Relaxed structures: Sb(0001) on La2SiO5(100) (X1 oxyorthosilicate structure)

The metal film is strained to fit the substrate, and the learned potential PET-MAD placed it. DFT then relaxed the substrate's upper half and the film's two nearest planes, with the rest of the film rigid.

The substrate's slab alone (16 La, 40 O and 8 Si atoms), relaxed in r2SCAN+rVV10:
64
Lattice="-7.4629 0 0 0 -14.0626 0 0 0 29.9311" pbc="T T F"
O -7.01 -11.98 5.517
O -2.059 -10.687 5.5
O -4.18 -8.465 5.518
O -1.668 -7.17 5.501
O -7.01 -4.949 5.517
O -2.059 -3.655 5.5
O -4.18 -1.433 5.518
O -1.668 -0.139 5.501
La -4.406 -10.791 5.561
La -6.784 -7.275 5.561
La -4.406 -3.76 5.561
La -6.784 -0.244 5.561
Si -0.591 -10.869 6.141
Si -3.137 -7.353 6.142
Si -0.591 -3.838 6.141
Si -3.137 -0.322 6.142
O -4.153 -13.062 6.192
O -7.038 -9.546 6.192
O -4.153 -6.03 6.192
O -7.038 -2.514 6.192
O -0.87 -11.12 7.773
O -4.633 -10.756 7.822
O -2.858 -7.604 7.774
O -6.56 -7.241 7.823
O -0.87 -4.089 7.773
O -4.633 -3.725 7.822
O -2.858 -0.572 7.774
O -6.56 -0.209 7.823
La -4.654 -13.073 8.697
La -6.54 -9.557 8.697
La -4.654 -6.041 8.697
La -6.54 -2.526 8.697
La -0.937 -13.291 8.994
La -2.793 -9.776 8.993
La -0.937 -6.26 8.994
La -2.793 -2.745 8.993
O -2.84 -12.123 9.839
O -0.891 -8.607 9.84
O -2.84 -5.092 9.839
O -0.891 -1.576 9.84
O -6.592 -11.777 9.889
O -4.602 -8.261 9.888
O -6.592 -4.746 9.889
O -4.602 -1.23 9.888
O -0.429 -13.324 11.488
Si -6.869 -12.005 11.528
O -3.303 -9.808 11.487
Si -4.325 -8.49 11.527
O -0.429 -6.292 11.488
Si -6.869 -4.974 11.528
O -3.303 -2.777 11.487
Si -4.325 -1.458 11.527
La -3.066 -12.085 12.107
O -0.446 -10.883 12.134
La -0.665 -8.569 12.107
O -3.286 -7.368 12.134
La -3.066 -5.053 12.107
O -0.446 -3.852 12.134
La -0.665 -1.538 12.107
O -3.286 -0.337 12.134
O -5.407 -12.179 12.179
O -5.788 -8.664 12.178
O -5.407 -5.148 12.179
O -5.788 -1.633 12.178

The strained film alone (36 Sb atoms), relaxed in r2SCAN+rVV10:
36
Lattice="-7.4629 0 0 0 -14.0626 0 0 0 29.9311" pbc="T T F"
Sb -1.735 -13.144 14.476
Sb -5.466 -10.8 14.476
Sb -1.735 -8.457 14.476
Sb -5.466 -6.113 14.476
Sb -1.735 -3.769 14.476
Sb -5.466 -1.425 14.476
Sb -6.67 -13.143 15.927
Sb -2.939 -10.8 15.927
Sb -6.67 -8.456 15.927
Sb -2.939 -6.112 15.927
Sb -6.67 -3.768 15.927
Sb -2.939 -1.424 15.927
Sb -4.057 -13.15 18.153
Sb -0.326 -10.806 18.153
Sb -4.057 -8.462 18.153
Sb -0.326 -6.118 18.153
Sb -4.057 -3.774 18.153
Sb -0.326 -1.431 18.153
Sb -1.569 -13.15 19.663
Sb -5.301 -10.806 19.663
Sb -1.569 -8.462 19.663
Sb -5.301 -6.118 19.663
Sb -1.569 -3.774 19.663
Sb -5.301 -1.431 19.663
Sb -6.545 -13.15 21.934
Sb -2.813 -10.806 21.934
Sb -6.545 -8.462 21.934
Sb -2.813 -6.118 21.934
Sb -6.545 -3.775 21.934
Sb -2.813 -1.431 21.934
Sb -4.057 -13.15 23.445
Sb -0.326 -10.806 23.445
Sb -4.057 -8.462 23.445
Sb -0.326 -6.118 23.445
Sb -4.057 -3.774 23.445
Sb -0.326 -1.431 23.445
